Relaxed structures from a DFT study of these cases:
- an O vacancy with added H near the interface of amorphous HfO2 on amorphous SiO2
- an O vacancy near the interface of amorphous HfO2 on amorphous SiO2

They can include metastable forms and reference structures, such as a clean host or a free molecule. Learned potentials proposed many of the starting structures, and made any amorphous part.

A periodic cell (HHf40O149Si35, charge +2, net moment 1 μB), relaxed in r2SCAN:
225
Lattice="11 0 0 0 11 0 0 0 24.3671" pbc="T T T"
O 6.977 3.636 0.095
Hf 7.996 7.343 0.078
Si 7.955 2.323 0.15
Hf 3.225 10.709 0.23
O 1.128 3.249 0.547
O 0.73 8.613 0.49
O 7.002 1.194 0.915
Hf 4.304 7.577 0.866
O 9.281 2.765 1.023
Hf 10.565 4.627 1.089
O 6.219 8.025 1.238
Hf 10.747 10.238 1.246
O 1.519 0.217 1.306
O 8.687 5.73 1.286
O 8.994 8.645 1.426
Hf 7.253 10.045 1.493
O 3.932 0.828 1.847
O 3.365 9.238 1.879
O 9.055 0.128 1.984
Hf 2.204 2.1 2.019
O 0.534 5.945 2.296
O 4.169 3.296 2.389
O 3.38 6.679 2.43
Hf 5.648 1.893 2.596
O 7.367 2.932 2.912
Hf 7.806 4.917 2.944
O 5.8 10.757 2.924
O 0.223 1.645 2.98
O 0.177 9.098 2.973
Hf 9.253 1.887 3.068
O 9.764 4.137 3.166
Hf 1.629 7.642 3.19
O 1.694 3.628 3.345
O 5.876 5.427 3.421
O 7.593 9.235 3.357
Hf 3.882 4.973 3.52
Hf 9.33 8.286 3.489
Hf 3.703 10.444 3.498
O 2.598 1.062 3.935
O 8.224 6.611 4.039
Hf 0.308 5.039 4.288
O 8.237 0.614 4.411
O 2.774 8.755 4.448
O 10.913 7.144 4.532
O 5.459 1.649 4.596
O 2.159 6.007 4.571
Hf 1.107 2.066 4.905
Hf 6.673 10.184 4.87
O 9.957 2.394 5.206
O 3.838 3.829 5.221
O 7.463 4.385 5.29
O 6.14 8.221 5.316
O 4.653 10.223 5.274
Hf 6.576 6.26 5.406
O 9.222 9.012 5.449
O 0.293 0.218 5.52
O 4.495 6.257 5.504
O 1.215 3.895 5.798
O 10.048 5.279 5.918
Hf 4.165 8.29 6.047
Hf 9.265 0.418 6.119
Hf 4.468 2.174 6.206
Hf 8.884 3.699 6.427
Hf 9.937 7.333 6.384
Hf 2.749 5.187 6.468
O 2.371 1.525 6.605
O 7.362 10.666 6.76
O 7.997 6.713 6.919
O 0.391 8.524 7.14
Hf 1.209 10.556 7.147
O 8.405 1.883 7.204
O 2.782 9.351 7.278
O 5.965 2.878 7.502
O 3.332 6.832 7.639
O 4.735 0.739 7.729
O 1.056 5.811 7.701
O 3.483 3.753 7.766
O 5.126 8.725 7.793
O 10.354 10.949 7.914
O 5.798 5.684 8.166
Hf 6.786 0.975 8.258
O 0.469 3.036 8.388
O 9.016 4.333 8.394
Hf 1.648 7.682 8.525
Hf 2.236 2.297 8.61
O 2.136 0.312 8.88
Hf 7.755 6.031 8.856
Hf 4.079 10.13 8.867
O 9.774 6.75 9.027
Hf 5.224 3.87 9.12
Hf 10.968 4.774 9.168
Hf 4.857 7.323 9.277
O 6.169 10.465 9.52
O 8.493 1.092 9.669
O 6.92 7.603 9.729
O 3.131 8.398 9.703
O 0.398 9.114 9.771
Hf 10.161 10.837 9.88
O 3.689 2.685 10.007
O 6.109 2.185 10.104
O 6.976 4.546 10.113
O 1.034 6.495 10.186
Hf 8.146 2.908 10.543
O 4.051 5.567 10.546
O 1.488 4.077 10.684
O 9.033 9.322 10.737
Hf 10.346 7.681 10.752
O 0.169 1.155 10.862
O 9.934 3.835 10.861
Hf 6.989 9.321 10.924
O 3.999 10.637 11.193
H 4.602 5.668 11.34
O 5.097 8.273 11.324
Hf 4.397 1.581 11.509
O 8.835 6.604 11.628
Hf 0.393 2.808 11.887
Hf 1.99 5.681 11.887
O 7.125 10.902 12.134
Si 4.172 9.294 12.156
O 2.598 2.036 12.384
O 8.115 2.344 12.392
O 0.524 7.093 12.505
O 2.798 8.751 12.803
O 7.18 8.149 12.896
Si 7.111 1.234 13.046
O 5.606 1.877 12.989
Si 8.298 6.952 13.093
O 3.395 6.032 13.247
O 0.945 4.47 13.254
O 5.11 9.694 13.452
O 0.419 1.942 13.692
Si 1.958 1.517 13.828
O 7.686 5.735 13.947
O 9.463 7.7 13.944
O 2.132 10.94 13.905
Si 0.042 7.432 14.056
Si 6.168 8.656 14.129
Si 2.22 9.388 14.207
O 5.404 7.307 14.535
O 0.766 8.78 14.506
O 7.555 0.912 14.556
O 9.644 4.193 14.593
Si 4.32 6.081 14.574
O 5.019 4.621 14.709
Si 0.214 4.601 14.758
O 2.804 2.218 14.979
O 0.379 6.201 15.023
Si 8.29 4.868 15.197
O 7.152 9.374 15.182
O 3.172 9.121 15.464
Si 7.786 10.81 15.697
O 7.194 3.83 15.783
Si 5.584 3.843 16.032
O 3.538 6.314 15.979
O 0.764 3.859 16.06
O 9.345 10.836 16.153
O 5.021 2.338 16.254
Si 3.474 1.9 16.418
O 8.72 5.878 16.387
O 3.217 0.371 16.807
O 0.419 1.327 16.874
Si 3.436 9.79 16.916
O 6.998 0.175 17.048
Si 1.011 2.806 17.276
O 5.013 4.633 17.342
O 4.963 9.608 17.314
Si 10.087 0.553 17.418
Si 4.298 6.095 17.407
O 2.614 2.755 17.492
O 5.558 7.083 17.605
Si 8.96 5.758 17.984
O 2.534 9.033 18.007
Si 6.227 10.215 18.074
O 9.213 1.691 18.195
O 8.897 4.217 18.412
O 10.326 6.502 18.407
O 3.233 6.463 18.564
O 7.088 8.932 18.562
O 10.385 10.443 18.558
O 0.295 3.239 18.661
O 7.807 6.449 18.827
Si 6.563 7.422 18.82
Si 9.726 2.994 19.02
Si 2.657 7.883 19.145
O 5.882 0.094 19.376
O 1.215 7.645 19.746
Si 10.688 7.192 19.826
Si 9.838 10.122 20.055
O 9.818 8.515 20.194
O 5.885 7.171 20.258
O 3.622 8.427 20.345
O 8.36 10.713 20.345
Si 6.914 0.393 20.58
O 9.509 2.854 20.625
O 7.062 1.986 20.741
O 10.468 6.107 21.022
O 10.841 10.838 21.121
Si 4.659 7.541 21.227
Si 8.196 2.779 21.572
O 3.848 6.239 21.736
O 6.233 10.819 21.922
O 7.657 4.246 21.976
O 0.988 7.481 22.533
O 5.33 8.382 22.46
Si 0.351 0.282 22.576
O 0.905 1.823 22.573
Si 10.63 6.535 22.579
O 5.103 4.165 22.72
O 2.505 4.07 22.767
Si 3.785 5.094 22.894
O 1.661 10.248 22.934
O 8.426 1.985 22.993
Si 6.073 9.704 23.041
O 9.371 7.391 23.078
Si 6.597 4.575 23.164
Si 1.874 2.764 23.489
Si 1.542 8.629 23.481
O 10.784 5.312 23.639
O 6.699 6.107 23.592
O 3.122 8.59 23.846
O 7.472 9.358 23.799
O 10.352 10.957 23.778
O 2.985 1.761 24.136
O 3.845 5.879 24.303
O 5.197 10.285 24.291

A periodic cell (HHf40O149Si35, charge +2, net moment 1 μB), relaxed in r2SCAN:
225
Lattice="11 0 0 0 11 0 0 0 24.3671" pbc="T T T"
Si 7.952 2.372 0.135
O 6.97 3.674 0.063
Hf 7.976 7.369 0.067
Hf 3.208 10.744 0.229
O 0.696 8.649 0.449
O 1.116 3.285 0.562
O 7.004 1.244 0.912
Hf 4.279 7.594 0.897
O 9.271 2.816 1.019
Hf 10.561 4.676 1.106
O 6.194 8.037 1.215
Hf 10.737 10.268 1.216
O 1.506 0.254 1.291
O 8.669 5.825 1.378
O 8.994 8.706 1.374
Hf 7.249 10.088 1.469
O 3.921 0.861 1.847
O 3.313 9.244 1.91
O 9.055 0.166 1.963
Hf 2.199 2.129 2.024
O 0.603 5.928 2.291
O 4.185 3.342 2.429
O 3.407 6.7 2.496
Hf 5.652 1.929 2.586
O 7.36 3.004 2.918
O 0.186 9.117 2.943
O 5.788 10.775 2.888
O 0.223 1.706 2.972
Hf 9.247 1.936 3.047
Hf 7.825 4.976 3.055
O 9.78 4.186 3.181
Hf 1.643 7.67 3.236
O 7.557 9.2 3.307
O 1.745 3.643 3.398
Hf 9.328 8.292 3.406
O 5.889 5.475 3.539
Hf 3.683 10.467 3.494
Hf 3.885 4.995 3.601
O 2.559 1.058 3.907
O 8.257 6.66 4.195
O 8.189 0.647 4.335
Hf 0.361 5.041 4.308
O 10.891 7.131 4.439
O 2.708 8.802 4.542
O 5.438 1.657 4.565
O 2.169 6.022 4.642
Hf 6.66 10.186 4.816
Hf 1.115 2.075 4.915
O 9.96 2.432 5.183
O 4.653 10.222 5.234
O 3.917 3.891 5.341
O 9.256 9.064 5.324
O 7.517 4.426 5.361
O 6.15 8.251 5.42
O 0.253 0.263 5.525
Hf 6.533 6.279 5.51
O 4.472 6.349 5.581
O 1.26 3.889 5.845
O 10.127 5.311 5.966
Hf 9.198 0.455 6.056
Hf 4.163 8.395 6.15
Hf 4.524 2.153 6.223
Hf 9.823 7.33 6.254
O 2.484 1.591 6.541
Hf 8.949 3.724 6.483
Hf 2.785 5.192 6.579
O 7.319 10.718 6.675
O 8.001 6.718 7.002
Hf 0.886 10.206 7.037
O 0.454 8.191 7.07
O 8.426 1.904 7.201
O 2.754 9.547 7.426
O 5.964 2.865 7.517
O 4.879 0.587 7.563
O 3.374 6.914 7.679
O 9.92 10.422 7.71
O 1.214 5.698 7.891
O 5.126 8.787 7.922
O 3.445 3.757 7.987
Hf 6.815 0.981 8.236
O 5.812 5.742 8.21
O 0.267 3.077 8.336
Hf 2.012 2.205 8.398
O 8.97 4.345 8.434
O 1.051 0.426 8.593
Hf 1.709 7.639 8.642
Hf 7.815 6.04 8.95
Hf 4.086 10.344 8.989
Hf 5.234 3.907 9.163
O 9.82 6.683 9.158
Hf 10.964 4.769 9.25
Hf 4.921 7.352 9.303
O 8.503 1.1 9.644
O 3.391 1.322 9.564
O 6.15 10.469 9.567
O 6.955 7.652 9.725
O 3.227 8.496 9.733
O 0.456 9.054 9.674
Hf 10.255 10.866 9.688
O 6.044 2.192 10.046
O 6.978 4.564 10.167
O 1.105 6.523 10.288
O 4.059 5.64 10.485
Hf 8.128 2.893 10.575
O 1.48 4.034 10.694
O 9.149 9.362 10.691
Hf 10.405 7.71 10.811
O 9.899 3.826 10.924
O 0.023 1.129 10.973
Hf 7.123 9.377 10.951
H 4.592 5.647 11.299
O 5.185 8.36 11.255
O 4.028 10.656 11.261
Hf 4.27 1.718 11.41
O 8.866 6.628 11.638
Hf 0.361 2.766 11.932
Hf 1.997 5.634 11.942
Si 4.237 9.32 12.165
O 7.273 10.862 12.202
O 2.519 2.11 12.378
O 8.002 2.376 12.427
O 0.557 7.078 12.564
O 2.872 8.726 12.809
O 5.52 1.698 12.906
O 7.221 8.143 12.898
Si 7.059 1.206 13.068
Si 8.337 6.95 13.111
O 3.461 6.004 13.228
O 0.95 4.468 13.304
O 5.173 9.675 13.467
Si 1.96 1.52 13.84
O 0.415 1.934 13.758
O 7.724 5.724 13.949
O 2.168 10.942 13.854
O 9.495 7.702 13.97
Si 0.074 7.436 14.106
Si 6.219 8.643 14.144
Si 2.268 9.392 14.187
O 5.461 7.284 14.54
O 0.815 8.788 14.517
O 7.47 0.934 14.602
Si 4.37 6.066 14.567
O 9.667 4.193 14.657
O 5.056 4.601 14.715
Si 0.234 4.607 14.809
O 2.838 2.204 14.977
O 0.399 6.208 15.081
Si 8.306 4.88 15.225
O 7.199 9.365 15.199
O 3.221 9.137 15.446
Si 7.791 10.821 15.711
O 7.219 3.84 15.82
Si 5.608 3.834 16.049
O 3.57 6.311 15.961
O 0.805 3.864 16.1
O 9.363 10.888 16.124
O 5.056 2.325 16.259
Si 3.507 1.89 16.418
O 8.705 5.924 16.397
O 3.248 0.364 16.815
O 0.454 1.326 16.892
Si 3.464 9.784 16.906
O 7.041 0.139 17.095
Si 1.052 2.799 17.304
O 5.011 4.621 17.348
O 4.986 9.59 17.322
Si 10.101 0.57 17.409
Si 4.302 6.086 17.403
O 2.656 2.744 17.501
O 5.565 7.065 17.629
Si 8.97 5.784 17.989
O 2.537 9.022 17.973
Si 6.24 10.188 18.104
O 9.241 1.71 18.196
O 8.966 4.234 18.379
O 10.32 6.558 18.405
O 3.219 6.455 18.544
O 10.366 10.442 18.541
O 7.082 8.904 18.62
O 0.344 3.225 18.694
O 7.805 6.416 18.863
Si 6.56 7.39 18.855
Si 9.763 3.009 19.021
Si 2.659 7.883 19.121
O 5.877 0.085 19.39
O 1.223 7.662 19.744
Si 10.693 7.223 19.832
Si 9.838 10.15 20.05
O 9.833 8.546 20.219
O 5.874 7.125 20.287
O 3.637 8.437 20.304
O 8.36 10.732 20.351
Si 6.914 0.414 20.582
O 9.516 2.885 20.621
O 7.068 2.008 20.718
O 10.465 6.132 21.022
O 10.85 10.888 21.095
Si 4.645 7.559 21.224
Si 8.195 2.808 21.554
O 3.804 6.288 21.763
O 7.639 4.272 21.941
O 6.234 10.874 21.939
O 5.308 8.434 22.434
O 0.987 7.506 22.519
Si 0.354 0.32 22.556
O 0.904 1.863 22.572
Si 10.619 6.571 22.578
O 5.083 4.208 22.704
O 2.486 4.112 22.784
Si 3.766 5.132 22.907
O 1.665 10.282 22.915
O 8.428 2.025 22.982
Si 6.05 9.742 23.036
Si 6.586 4.606 23.132
O 9.358 7.426 23.072
Si 1.861 2.801 23.5
Si 1.537 8.661 23.462
O 6.704 6.137 23.555
O 10.757 5.356 23.653
O 7.448 9.382 23.791
O 10.349 10.995 23.751
O 3.111 8.621 23.863
O 2.976 1.8 24.141
O 3.838 5.902 24.325
O 5.182 10.322 24.294

A periodic cell (HHf40O149Si35, charge +2, net moment 1 μB), relaxed in r2SCAN:
225
Lattice="11 0 0 0 11 0 0 0 24.3671" pbc="T T T"
O 7.021 3.687 0.087
Hf 8.018 7.363 0.12
Si 7.986 2.375 0.177
Hf 3.277 10.742 0.241
O 0.784 8.675 0.515
O 1.186 3.284 0.624
O 7.028 1.253 0.939
Hf 4.322 7.585 0.908
O 9.298 2.809 1.083
Hf 10.563 4.638 1.122
O 6.229 8.021 1.236
O 1.577 0.254 1.296
Hf 10.784 10.302 1.28
O 9.041 8.718 1.386
O 8.707 5.838 1.487
Hf 7.257 10.084 1.469
O 3.956 0.866 1.898
O 3.378 9.249 1.909
O 9.045 0.139 1.982
Hf 2.214 2.081 2.085
O 0.644 5.85 2.311
O 4.154 3.362 2.519
O 3.435 6.686 2.5
Hf 5.65 1.946 2.674
O 5.828 10.782 2.93
O 0.203 1.535 2.978
O 7.37 3.005 2.986
O 0.21 9.117 2.976
Hf 9.238 1.884 3.087
O 9.807 4.125 3.236
Hf 7.881 4.971 3.189
Hf 1.661 7.658 3.24
O 7.543 9.126 3.289
Hf 9.338 8.275 3.395
Hf 3.731 10.438 3.513
O 1.626 3.499 3.573
Hf 3.983 5.056 3.668
O 5.957 5.483 3.652
O 2.529 0.964 3.939
Hf 0.354 5.024 4.298
O 8.348 6.652 4.322
O 8.171 0.59 4.36
O 10.924 7.117 4.41
O 2.762 8.751 4.521
O 5.341 1.692 4.615
O 2.187 5.972 4.651
Hf 6.688 10.09 4.833
Hf 1.082 1.888 4.985
O 9.992 2.303 5.189
O 4.698 10.18 5.245
O 9.252 9.084 5.307
O 3.883 3.899 5.363
O 7.636 4.419 5.444
O 6.167 8.175 5.474
O 4.479 6.318 5.601
O 0.274 0.104 5.667
Hf 6.555 6.214 5.698
O 1.284 3.849 5.844
O 10.207 5.283 6.017
Hf 9.195 0.331 6.073
Hf 9.842 7.312 6.208
Hf 4.164 8.386 6.167
Hf 4.456 2.175 6.32
O 2.438 1.616 6.612
Hf 9.071 3.613 6.555
Hf 2.841 5.224 6.613
O 7.29 10.654 6.7
O 8.075 6.784 7.057
O 0.48 8.059 7.105
O 8.406 1.823 7.177
Hf 0.82 10.097 7.265
O 2.759 9.652 7.432
O 4.877 0.558 7.563
O 5.95 2.864 7.574
O 3.292 6.994 7.59
O 9.796 10.312 7.771
O 0.108 3.141 7.85
O 3.45 3.696 7.949
O 5.112 8.758 7.948
O 1.289 5.569 7.989
O 5.877 5.736 8.042
Hf 6.783 0.948 8.216
Hf 1.883 2.249 8.498
O 8.864 4.264 8.468
O 0.848 0.531 8.681
Hf 1.68 7.48 8.767
Hf 7.836 6.058 8.952
Hf 4.06 10.311 8.982
Hf 5.186 3.998 9.168
Hf 10.86 4.665 9.189
O 9.85 6.523 9.231
Hf 4.902 7.323 9.353
O 3.34 1.281 9.522
O 0.441 8.994 9.568
O 6.115 10.478 9.617
O 8.419 1.149 9.659
O 3.202 8.44 9.733
Hf 10.079 10.836 9.742
O 6.941 7.605 9.788
O 3.946 5.617 10.032
O 5.904 2.268 10.112
O 1.437 3.569 10.245
O 6.918 4.629 10.167
O 1.136 6.306 10.479
Hf 8.012 2.931 10.599
O 9.072 9.289 10.659
O 9.882 3.718 10.849
Hf 10.417 7.714 10.89
H 3.945 3.583 10.996
Hf 7.064 9.351 11.023
O 10.852 0.938 11.135
O 5.143 8.323 11.282
O 3.917 10.583 11.273
Hf 4.225 1.623 11.394
Hf 2.533 5.117 11.468
Hf 0.304 2.644 11.897
O 8.977 6.66 11.856
Si 4.197 9.281 12.213
O 7.354 10.91 12.158
O 2.433 1.998 12.319
O 7.874 2.452 12.454
O 0.381 7.898 12.553
O 5.449 1.586 12.898
O 1.043 4.41 12.949
O 3.514 5.88 12.978
O 7.275 8.215 12.975
O 2.942 8.669 13.01
Si 7.02 1.198 13.065
Si 8.409 7.054 13.302
O 5.238 9.739 13.399
Si 1.919 1.476 13.829
O 0.383 1.931 13.755
O 2.096 10.9 13.896
O 7.724 5.854 14.127
Si 0.078 7.656 14.117
O 9.687 4.201 14.235
Si 6.183 8.67 14.163
O 9.47 7.805 14.273
Si 0.272 4.625 14.433
Si 4.342 6.033 14.369
O 5.372 7.306 14.396
Si 2.331 9.389 14.354
O 7.43 0.917 14.592
O 5.085 4.604 14.585
O 0.485 6.204 14.658
O 2.848 2.212 14.889
O 0.955 8.755 14.896
Si 8.425 4.769 15.124
O 7.065 9.384 15.308
O 3.405 9.322 15.551
O 7.246 3.812 15.722
O 3.472 6.29 15.724
O 0.743 3.917 15.798
Si 7.683 10.855 15.768
Si 5.629 3.913 15.963
O 9.239 10.929 16.232
O 4.978 2.457 16.286
Si 3.422 2.023 16.394
O 9.151 5.469 16.382
O 0.322 1.474 16.835
O 3.084 0.532 16.883
Si 3.365 9.962 17.039
O 6.873 0.279 17.088
Si 0.915 2.984 17.112
O 5.088 4.844 17.194
Si 4.194 6.212 17.189
Si 10.027 0.687 17.443
O 2.518 2.956 17.366
O 5.286 7.38 17.448
O 4.779 9.873 17.724
Si 8.928 5.744 17.954
O 2.369 9.093 17.962
O 9.166 1.836 18.23
O 7.592 6.559 18.159
Si 6.181 10.386 18.222
O 3.072 6.482 18.325
O 0.17 3.513 18.456
O 10.178 6.598 18.491
Si 6.427 7.528 18.591
O 7.009 9.041 18.584
O 10.386 10.599 18.592
O 8.718 4.367 18.761
Si 2.59 7.883 19.029
Si 9.7 3.134 19.055
O 5.973 0.281 19.527
O 1.206 7.613 19.751
Si 10.661 7.254 19.875
O 5.898 7.099 20.068
Si 9.9 10.228 20.097
O 3.642 8.369 20.182
O 9.868 8.622 20.243
O 8.433 10.805 20.444
Si 7.023 0.539 20.705
O 9.682 2.895 20.675
O 7.201 2.128 20.818
O 10.447 6.174 21.078
Si 4.716 7.551 21.08
O 10.939 10.916 21.146
Si 8.369 2.88 21.631
O 3.928 6.287 21.722
O 7.821 4.347 22.031
O 6.345 10.998 22.062
O 5.395 8.508 22.233
Si 0.427 0.338 22.611
O 0.98 1.879 22.639
Si 10.655 6.578 22.63
O 1.034 7.494 22.581
O 5.19 4.217 22.672
O 2.58 4.117 22.817
Si 3.87 5.142 22.88
O 8.556 2.065 23.048
Si 6.109 9.74 23.007
O 1.732 10.286 22.961
Si 6.676 4.626 23.151
O 9.421 7.446 23.153
Si 1.596 8.66 23.508
Si 1.951 2.817 23.553
O 6.746 6.159 23.58
O 10.774 5.334 23.682
O 10.418 0.002 23.803
O 7.478 9.341 23.796
O 3.183 8.608 23.858
O 3.06 1.806 24.186
O 3.929 5.91 24.3
O 5.235 10.264 24.3

A periodic cell (HHf40O149Si35, charge +3), relaxed in r2SCAN:
225
Lattice="11 0 0 0 11 0 0 0 24.3671" pbc="T T T"
O 6.964 3.449 0.091
Hf 8.075 7.343 0.109
Si 8.105 2.284 0.204
Hf 3.297 10.668 0.228
O 1.26 3.306 0.539
O 0.936 8.54 0.521
Hf 4.329 7.512 0.852
O 7.393 1.058 1.081
O 9.339 2.885 1.117
Hf 10.626 4.617 1.12
Hf 10.826 10.183 1.189
O 1.606 0.225 1.335
O 6.224 8.004 1.256
O 8.989 8.897 1.369
Hf 7.058 9.938 1.454
O 8.78 5.952 1.56
O 4.026 0.853 1.839
O 3.452 9.235 1.838
Hf 2.376 2.086 1.927
O 0.676 5.802 2.327
O 9.807 0.351 2.401
O 3.467 6.65 2.441
O 4.114 3.347 2.591
Hf 5.656 1.925 2.789
O 0.412 2.114 2.897
O 0.233 9 2.901
O 7.327 3.08 2.966
O 5.751 10.754 2.955
Hf 9.16 2.012 3.175
Hf 7.906 5.065 3.236
Hf 1.646 7.558 3.166
O 9.768 4.178 3.309
O 7.549 9.195 3.3
O 1.244 3.277 3.352
Hf 9.351 8.333 3.412
Hf 3.643 10.41 3.501
Hf 4.071 5.124 3.719
O 6.003 5.575 3.675
O 2.528 1.038 3.894
O 8.049 0.681 4.348
Hf 0.299 5.044 4.406
O 8.371 6.724 4.381
O 10.927 7.107 4.432
O 2.745 8.703 4.443
O 2.199 5.895 4.544
O 5.369 1.692 4.683
Hf 6.606 10.112 4.854
Hf 1.177 1.921 5.122
O 10.02 2.281 5.155
O 4.611 10.187 5.229
O 3.871 3.855 5.321
O 9.302 9.15 5.28
O 6.108 8.18 5.45
O 7.651 4.457 5.478
O 4.461 6.27 5.598
O 0.304 0.138 5.693
O 1.28 3.876 5.775
Hf 6.544 6.233 5.789
Hf 9.192 0.315 6.014
O 10.163 5.322 6.094
Hf 9.803 7.333 6.224
Hf 4.098 8.368 6.155
Hf 4.461 2.209 6.397
Hf 9.076 3.592 6.611
Hf 2.768 5.14 6.6
O 2.445 1.627 6.677
O 7.281 10.634 6.683
O 8.388 1.801 7.129
O 8.044 6.871 7.103
O 0.459 8.035 7.106
Hf 0.796 10.069 7.294
O 2.75 9.68 7.382
O 3.184 6.986 7.501
O 4.881 0.551 7.553
O 5.965 2.871 7.609
O 9.766 10.354 7.753
O 3.454 3.675 7.937
O 5.071 8.727 7.922
O 0.009 3.058 7.979
O 1.274 5.496 8.037
O 5.875 5.75 8.027
Hf 6.788 0.93 8.215
O 8.795 4.262 8.484
Hf 1.822 2.245 8.576
O 0.865 0.489 8.71
Hf 1.646 7.426 8.77
Hf 7.827 6.081 8.987
Hf 4.036 10.309 8.967
Hf 5.168 4.007 9.201
Hf 10.816 4.63 9.223
O 9.837 6.514 9.236
Hf 4.881 7.326 9.361
O 3.336 1.278 9.517
O 0.414 8.983 9.528
O 8.394 1.17 9.645
O 6.09 10.464 9.6
O 3.171 8.429 9.69
Hf 10.048 10.856 9.736
O 6.91 7.616 9.8
O 3.913 5.621 10.004
O 5.88 2.277 10.132
O 6.88 4.657 10.191
O 1.413 3.559 10.28
O 1.115 6.311 10.514
Hf 7.974 2.946 10.608
O 9.049 9.302 10.643
O 9.841 3.73 10.886
Hf 10.408 7.733 10.894
H 3.926 3.582 10.986
Hf 7.042 9.356 11.033
O 10.825 0.963 11.117
O 5.106 8.321 11.275
O 3.886 10.574 11.267
Hf 4.195 1.614 11.405
Hf 2.506 5.113 11.478
Hf 0.259 2.646 11.941
O 8.973 6.673 11.853
O 7.337 10.937 12.128
Si 4.176 9.281 12.219
O 2.404 1.993 12.325
O 7.841 2.473 12.461
O 0.354 7.969 12.556
O 5.42 1.582 12.904
O 1.045 4.406 12.958
O 3.508 5.885 12.959
O 7.268 8.222 12.966
O 2.94 8.663 13.04
Si 6.995 1.208 13.058
Si 8.406 7.064 13.303
O 5.239 9.744 13.382
Si 1.91 1.47 13.842
O 0.364 1.899 13.775
O 2.125 10.9 13.919
O 7.725 5.858 14.121
Si 0.068 7.691 14.12
O 9.688 4.201 14.207
Si 6.173 8.67 14.155
O 9.458 7.821 14.28
Si 0.265 4.647 14.433
Si 4.335 6.033 14.35
O 5.365 7.305 14.373
Si 2.343 9.389 14.388
O 7.426 0.913 14.572
O 5.076 4.605 14.565
O 0.475 6.227 14.63
O 2.829 2.234 14.893
O 0.957 8.766 14.919
Si 8.42 4.755 15.103
O 7.053 9.38 15.302
O 3.42 9.321 15.585
O 7.237 3.801 15.693
O 3.461 6.295 15.701
O 0.734 3.938 15.794
Si 7.651 10.859 15.757
Si 5.622 3.923 15.946
O 4.96 2.478 16.288
O 9.195 10.94 16.251
Si 3.406 2.04 16.396
O 9.158 5.424 16.37
O 0.291 1.493 16.829
O 3.077 0.543 16.876
O 6.786 0.297 17.035
Si 0.896 3 17.105
Si 3.349 9.976 17.07
O 5.103 4.875 17.171
Si 4.203 6.238 17.156
Si 10.007 0.696 17.444
O 2.497 2.963 17.371
O 5.292 7.42 17.382
O 4.721 9.896 17.844
Si 8.917 5.729 17.933
O 2.328 9.105 17.97
O 7.603 6.59 18.095
Si 6.161 10.419 18.216
O 9.151 1.831 18.26
O 3.095 6.505 18.305
O 0.145 3.537 18.442
O 10.179 6.564 18.473
Si 6.438 7.562 18.52
O 7.015 9.078 18.539
O 10.384 10.589 18.571
O 8.686 4.371 18.774
Si 2.576 7.885 19.017
Si 9.687 3.147 19.057
O 6.038 0.343 19.513
O 1.202 7.575 19.744
Si 10.655 7.224 19.852
O 5.902 7.121 19.994
Si 9.918 10.197 20.07
O 3.616 8.364 20.188
O 9.859 8.592 20.216
O 8.476 10.802 20.471
Si 7.069 0.545 20.709
O 9.719 2.913 20.681
O 7.248 2.126 20.905
Si 4.724 7.529 21.019
O 10.433 6.15 21.068
O 10.998 10.846 21.108
O 3.974 6.236 21.648
Si 8.447 2.863 21.68
O 6.358 10.962 22.038
O 7.9 4.314 22.147
O 5.414 8.452 22.201
O 1.082 7.433 22.542
Si 0.452 0.278 22.573
O 1.007 1.817 22.603
Si 10.69 6.538 22.61
O 2.627 4.053 22.699
O 5.237 4.188 22.66
Si 3.9 5.096 22.8
Si 6.126 9.691 22.954
O 1.754 10.229 22.973
O 8.696 2.021 23.078
Si 6.704 4.518 23.23
O 9.49 7.438 23.177
Si 1.978 2.789 23.471
Si 1.671 8.58 23.468
O 10.791 5.306 23.679
O 6.798 6.027 23.766
O 3.265 8.57 23.784
O 7.466 9.251 23.757
O 10.425 10.932 23.752
O 3.072 1.778 24.164
O 3.905 5.862 24.226
O 5.286 10.246 24.283
